Relaxed structures from a DFT study of one Sn atom on free-standing monolayer 1H-MoSe2 with a vacancy of one Mo and all its six Se neighbours

They can include metastable forms and reference structures, such as a clean host or a free molecule. Learned potentials proposed many of the starting structures, and made any amorphous part.

A slab (Mo26Se48Sn), relaxed in r2SCAN+rVV10:
75
Lattice="14.8664 8.5831 0 -14.8664 8.5831 0 0 0 17" pbc="T T F"
Se -3.073 1.774 6.853
Se 3.071 1.774 6.853
Se -1.599 4.606 6.859
Se 1.597 4.606 6.86
Se -4.928 4.72 6.856
Se 4.926 4.72 6.856
Se -8.288 4.784 6.852
Se 8.286 4.785 6.852
Se -6.642 7.635 6.857
Se -3.292 7.598 6.857
Se -0.001 7.598 6.852
Se 3.29 7.598 6.857
Se 6.64 7.635 6.857
Se -10.08 7.664 6.86
Se 10.078 7.664 6.859
Se -8.317 10.49 6.856
Se -4.935 10.518 6.857
Se -1.625 10.54 6.856
Se 1.623 10.54 6.856
Se 4.933 10.517 6.857
Se 8.315 10.49 6.856
Se -3.19 13.48 6.86
Se 3.189 13.48 6.859
Se -0.001 13.62 6.853
Sn -0.002 0.002 8.5
Mo -1.41 2.7 8.5
Mo 1.408 2.699 8.5
Mo -4.857 2.804 8.5
Mo 4.855 2.804 8.5
Mo -6.61 5.708 8.5
Mo -3.27 5.653 8.5
Mo -0.001 5.651 8.5
Mo 3.268 5.653 8.5
Mo 6.608 5.708 8.5
Mo -9.974 5.758 8.5
Mo 9.972 5.758 8.5
Mo -11.826 8.455 8.5
Mo 11.824 8.454 8.5
Mo -8.338 8.588 8.5
Mo -4.957 8.583 8.5
Mo -1.64 8.589 8.5
Mo 1.638 8.589 8.5
Mo 4.955 8.583 8.5
Mo 8.336 8.588 8.5
Mo -6.62 11.453 8.5
Mo -3.262 11.509 8.5
Mo 3.26 11.509 8.5
Mo 6.618 11.453 8.5
Mo -0.001 11.559 8.5
Mo -1.633 14.597 8.5
Mo 1.632 14.597 8.5
Se -3.073 1.774 10.147
Se 3.071 1.774 10.148
Se -1.599 4.606 10.141
Se 1.597 4.606 10.141
Se -4.928 4.72 10.144
Se 4.926 4.72 10.144
Se -8.288 4.784 10.148
Se 8.286 4.785 10.148
Se -6.642 7.635 10.143
Se -3.292 7.598 10.143
Se -0.001 7.598 10.148
Se 3.29 7.598 10.143
Se 6.64 7.635 10.143
Se -10.08 7.664 10.14
Se 10.078 7.664 10.141
Se -8.317 10.49 10.144
Se -4.935 10.518 10.143
Se -1.625 10.54 10.144
Se 1.623 10.54 10.144
Se 4.933 10.517 10.143
Se 8.315 10.49 10.144
Se -3.19 13.48 10.14
Se 3.189 13.48 10.141
Se -0.001 13.619 10.147
